Relaxed surfaces of BeCaO2 (I-42d)

Miller indices refer to the conventional cell with roughly a = 5.0 Å, c = 6.6 Å. A slab's termination, or an adsorbate's site, needn't be the most stable one. Unless it was free, the lattice is the bulk crystal's, which may come from another functional.

A (110) slab with F added as an adsorbate (12 Be, 12 Ca, 1 F and 24 O atoms, net moment 1 μB), relaxed in r2SCAN with the first 32 atoms held:
49
Lattice="4.2999 4.7587 0 -5.2666 4.7587 0 0 0 24.606" pbc="T T F"
O -2.849 3.911 6.327
O 1.934 3.911 6.327
Ca -0.624 4.468 6.418
Ca -1.108 9.227 6.418
O -1.095 1.851 7.028
Be -2.499 2.568 6.995
Be 2.284 2.568 6.995
O -1.578 6.61 7.028
O 1.338 2.144 8.144
O 0.854 6.903 8.144
Be -0.261 2.346 8.409
Ca -2.904 4.882 8.394
Ca 1.88 4.882 8.394
Be -0.744 7.105 8.409
O -0.8 3.922 8.684
O -1.284 8.681 8.684
O -0.554 1.539 9.814
O -1.037 6.297 9.814
Ca -2.583 2.487 10.219
Ca 2.2 2.487 10.219
Be -0.537 4.769 10.15
Be 4.246 4.769 10.15
O -3.771 4.378 10.559
O 1.013 4.378 10.559
O -1.379 4.378 11.547
O 3.404 4.378 11.547
Ca -0.191 2.487 11.887
Ca -0.675 7.246 11.887
Be -2.929 4.769 11.956
Be 1.854 4.769 11.956
O -3.429 6.297 12.292
O 1.354 6.297 12.292
O -3.428 3.927 13.432
O 1.63 3.877 13.353
Be -2.622 2.455 13.621
Be -3.178 7.063 13.679
O -1.084 2.359 13.927
Ca 3.884 4.861 13.868
Ca -0.234 4.943 13.956
O -1.593 6.85 14.031
O 1.183 1.729 14.971
O 0.794 6.976 14.992
Be -0.105 2.601 15.084
Be -0.708 7.402 15.142
O -0.159 3.861 15.916
Ca -3.181 4.577 15.92
O -1.13 8.627 15.918
Ca 1.988 3.255 16.55
F -2.807 6.1 17.446

A (110) slab with F added as an adsorbate (12 Be, 12 Ca, 1 F and 24 O atoms, net moment 1 μB), relaxed in r2SCAN with the first 32 atoms held:
49
Lattice="4.2999 4.7587 0 -5.2666 4.7587 0 0 0 24.606" pbc="T T F"
O -2.849 3.911 6.327
O 1.934 3.911 6.327
Ca -0.624 4.468 6.418
Ca -1.108 9.227 6.418
O -1.095 1.851 7.028
Be -2.499 2.568 6.995
Be 2.284 2.568 6.995
O -1.578 6.61 7.028
O 1.338 2.144 8.144
O 0.854 6.903 8.144
Be -0.261 2.346 8.409
Ca -2.904 4.882 8.394
Ca 1.88 4.882 8.394
Be -0.744 7.105 8.409
O -0.8 3.922 8.684
O -1.284 8.681 8.684
O -0.554 1.539 9.814
O -1.037 6.297 9.814
Ca -2.583 2.487 10.219
Ca 2.2 2.487 10.219
Be -0.537 4.769 10.15
Be 4.246 4.769 10.15
O -3.771 4.378 10.559
O 1.013 4.378 10.559
O -1.379 4.378 11.547
O 3.404 4.378 11.547
Ca -0.191 2.487 11.887
Ca -0.675 7.246 11.887
Be -2.929 4.769 11.956
Be 1.854 4.769 11.956
O -3.429 6.297 12.292
O 1.354 6.297 12.292
O -3.333 3.89 13.366
O 1.693 3.939 13.458
Ca -0.085 0.156 13.708
Ca -0.41 4.84 13.699
Be -3.155 7.074 13.726
Be 1.571 7.145 13.695
O -1.103 2.39 13.999
O -1.584 6.745 13.951
O 0.771 6.525 15.003
Be -0.621 7.235 15.038
O 1.226 1.797 15.07
Be -0.261 2.295 15.453
O -0.634 3.863 15.721
Ca -3.114 4.476 15.656
O -0.966 8.565 15.685
Ca 1.927 4.511 15.756
F -1.036 1.406 16.474

A (110) slab (12 Be, 12 Ca and 24 O atoms), relaxed in r2SCAN with the first 32 atoms held:
48
Lattice="4.2999 4.7587 0 -5.2666 4.7587 0 0 0 24.606" pbc="T T F"
O -2.849 3.911 6.327
O 1.934 3.911 6.327
Ca -0.624 4.468 6.418
Ca -1.108 9.227 6.418
O -1.095 1.851 7.028
Be -2.499 2.568 6.995
Be 2.284 2.568 6.995
O -1.578 6.61 7.028
O 1.338 2.144 8.144
O 0.854 6.903 8.144
Be -0.261 2.346 8.409
Ca -2.904 4.882 8.394
Ca 1.88 4.882 8.394
Be -0.744 7.105 8.409
O -0.8 3.922 8.684
O -1.284 8.681 8.684
O -0.554 1.539 9.814
O -1.037 6.297 9.814
Ca -2.583 2.487 10.219
Ca 2.2 2.487 10.219
Be -0.537 4.769 10.15
Be 4.246 4.769 10.15
O -3.771 4.378 10.559
O 1.013 4.378 10.559
O -1.379 4.378 11.547
O 3.404 4.378 11.547
Ca -0.191 2.487 11.887
Ca -0.675 7.246 11.887
Be -2.929 4.769 11.956
Be 1.854 4.769 11.956
O -3.429 6.297 12.292
O 1.354 6.297 12.292
O -3.188 3.921 13.422
O 1.587 3.92 13.42
Ca -0.02 0.123 13.713
Ca -0.513 4.881 13.713
Be -3.137 7.105 13.695
Be 1.648 7.104 13.696
O -1.054 2.139 13.961
O -1.537 6.906 13.959
O 1.298 1.852 15.082
Be -0.11 2.563 15.113
O 0.813 6.612 15.082
Be -0.594 7.324 15.113
Ca -3.012 4.451 15.692
Ca 1.771 4.458 15.687
O -0.464 3.908 15.779
O -0.943 8.668 15.782

A (110) slab (12 Be, 12 Ca and 24 O atoms), relaxed in HSE06+D4 with the first 32 atoms held:
48
Lattice="4.2999 4.7587 0 -5.2666 4.7587 0 0 0 24.606" pbc="T T F"
O -2.849 3.911 6.327
O 1.934 3.911 6.327
Ca -0.624 4.468 6.418
Ca -1.108 9.227 6.418
O -1.095 1.851 7.028
Be -2.499 2.568 6.995
Be 2.284 2.568 6.995
O -1.578 6.61 7.028
O 1.338 2.144 8.144
O 0.854 6.903 8.144
Be -0.261 2.346 8.409
Ca -2.904 4.882 8.394
Ca 1.88 4.882 8.394
Be -0.744 7.105 8.409
O -0.8 3.922 8.684
O -1.284 8.681 8.684
O -0.554 1.539 9.814
O -1.037 6.297 9.814
Ca -2.583 2.487 10.219
Ca 2.2 2.487 10.219
Be -0.537 4.769 10.15
Be 4.246 4.769 10.15
O -3.771 4.378 10.559
O 1.013 4.378 10.559
O -1.379 4.378 11.547
O 3.404 4.378 11.547
Ca -0.191 2.487 11.887
Ca -0.675 7.246 11.887
Be -2.929 4.769 11.956
Be 1.854 4.769 11.956
O -3.429 6.297 12.292
O 1.354 6.297 12.292
O -3.195 3.917 13.402
O 1.588 3.917 13.402
Ca -0.009 0.139 13.69
Ca -0.492 4.898 13.69
Be -3.134 7.105 13.682
Be 1.649 7.105 13.682
O -1.056 2.135 13.946
O -1.539 6.894 13.946
O 1.294 1.851 15.049
O 0.811 6.609 15.049
Be -0.102 2.576 15.077
Be -0.586 7.335 15.077
Ca -3.008 4.476 15.647
Ca 1.775 4.476 15.647
O -0.448 3.917 15.741
O -0.932 8.676 15.741

A (110) slab with F added as an adsorbate (12 Be, 12 Ca, 1 F and 24 O atoms, net moment 1 μB), relaxed in HSE06+D4 with the first 32 atoms held:
49
Lattice="4.2999 4.7587 0 -5.2666 4.7587 0 0 0 24.606" pbc="T T F"
O -2.849 3.911 6.327
O 1.934 3.911 6.327
Ca -0.624 4.468 6.418
Ca -1.108 9.227 6.418
O -1.095 1.851 7.028
Be -2.499 2.568 6.995
Be 2.284 2.568 6.995
O -1.578 6.61 7.028
O 1.338 2.144 8.144
O 0.854 6.903 8.144
Be -0.261 2.346 8.409
Ca -2.904 4.882 8.394
Ca 1.88 4.882 8.394
Be -0.744 7.105 8.409
O -0.8 3.922 8.684
O -1.284 8.681 8.684
O -0.554 1.539 9.814
O -1.037 6.297 9.814
Ca -2.583 2.487 10.219
Ca 2.2 2.487 10.219
Be -0.537 4.769 10.15
Be 4.246 4.769 10.15
O -3.771 4.378 10.559
O 1.013 4.378 10.559
O -1.379 4.378 11.547
O 3.404 4.378 11.547
Ca -0.191 2.487 11.887
Ca -0.675 7.246 11.887
Be -2.929 4.769 11.956
Be 1.854 4.769 11.956
O -3.429 6.297 12.292
O 1.354 6.297 12.292
O 1.642 3.888 13.355
O -3.444 3.885 13.451
Be -2.607 2.457 13.589
Be -3.172 7.069 13.656
Ca 3.876 4.876 13.84
O -1.083 2.356 13.911
Ca -0.225 4.95 13.932
O -1.587 6.839 14.018
O 1.183 1.742 14.948
O 0.803 7.032 14.973
Be -0.098 2.616 15.054
Be -0.716 7.435 15.103
O -0.145 3.875 15.877
Ca -3.201 4.614 15.906
O -1.142 8.648 15.882
Ca 1.984 3.275 16.507
F -2.819 6.129 17.433
